Relaxed surfaces of Y4C5 (Pbam)

Miller indices refer to the conventional cell with roughly a = 6.6 Å, b = 12.0 Å, c = 3.7 Å. A slab's termination, or an adsorbate's site, needn't be the most stable one. Unless it was free, the lattice is the bulk crystal's, which may come from another functional.

A (100) slab (20 C and 16 Y atoms), relaxed in r2SCAN:
36
Lattice="3.6733 0 0 0 11.9634 0 0 0 28.3961" pbc="T T F"
Y 1.837 6.511 7.681
C 1.837 8.825 8.269
Y 0 3.623 8.635
C 1.837 9.905 8.939
C 0 5.947 9.105
Y 0 8.367 9.961
C 1.837 1.85 10.137
C 1.837 3.171 10.116
Y 1.837 5.491 10.855
Y 1.837 11.475 10.924
C 1.837 9.102 11.703
Y 0 2.365 11.848
C 1.837 7.778 11.789
C 0 0.009 12.619
C 1.837 4.138 13.041
Y 0 9.669 13.253
C 1.837 2.903 13.501
Y 1.837 0.565 14.197
Y 1.837 6.546 14.199
C 1.837 8.885 14.895
Y 0 3.687 15.143
C 1.837 10.12 15.355
C 0 5.991 15.777
Y 0 8.346 16.549
C 1.837 1.796 16.608
C 1.837 3.12 16.694
Y 1.837 5.493 17.472
Y 1.837 11.473 17.541
C 1.837 7.832 18.26
C 1.837 9.153 18.28
Y 0 2.385 18.435
C 0 11.929 19.291
C 1.837 3.923 19.457
Y 0 9.604 19.761
C 1.837 2.843 20.127
Y 1.837 0.529 20.715

A (210) slab (40 C and 32 Y atoms), relaxed in r2SCAN with the first 35 atoms held:
72
Lattice="3.6733 0 0 0 24.8183 0 0 0 29.5558" pbc="T T F"
C 1.837 0.654 12.104
C 1.837 12.076 12.105
Y 1.837 21.743 12.145
C 0 15.035 12.239
C 1.837 24.151 12.197
C 1.837 5.919 12.28
Y 1.837 8.328 12.332
C 1.837 4.599 12.373
C 1.837 17.995 12.372
C 1.837 10.894 12.702
Y 0 12.965 13.539
Y 1.837 15.953 13.65
Y 0 19.234 13.771
C 0 21.678 13.827
Y 0 24.122 13.884
Y 1.837 2.584 14.005
Y 0 5.572 14.116
C 1.837 7.643 14.953
C 1.837 0.542 15.283
Y 1.837 10.209 15.323
C 1.837 13.938 15.282
C 0 3.502 15.416
C 1.837 12.618 15.375
C 1.837 6.461 15.55
C 1.837 19.204 15.458
Y 1.837 21.612 15.509
C 1.837 17.883 15.551
C 1.837 24.178 15.879
Y 0 1.431 16.716
Y 1.837 4.419 16.827
Y 0 7.7 16.949
C 0 10.144 17.005
Y 0 12.588 17.061
Y 1.837 15.869 17.183
Y 0 18.856 17.294
Y 1.837 0.846 7.712
Y 0 3.848 7.875
C 1.837 5.936 8.788
C 1.837 10.848 8.9
C 1.837 23.58 8.853
C 0 1.739 8.982
Y 1.837 8.365 9.012
C 1.837 4.663 9.175
C 1.837 12.064 9.249
C 1.837 22.706 9.776
Y 0 24.436 10.374
Y 1.837 2.648 10.526
Y 0 5.906 10.611
C 0 8.423 10.593
Y 0 10.848 10.689
Y 1.837 14.037 10.826
Y 0 17.12 11.081
C 1.837 19.26 12.003
C 1.837 2.349 18.249
C 1.837 20.97 18.165
C 1.837 6.463 18.375
C 1.837 13.836 18.505
Y 1.837 23.455 18.467
C 1.837 1.074 18.589
Y 1.837 10.153 18.629
C 1.837 7.676 18.73
C 0 16.72 18.681
C 1.837 19.737 18.691
C 1.837 12.551 18.85
Y 0 14.661 19.779
Y 1.837 17.785 20.007
Y 0 1.034 20.136
Y 0 20.941 20.12
C 0 23.485 20.269
C 1.837 19.749 21.546
Y 1.837 23.349 21.809
C 1.837 20.977 21.881
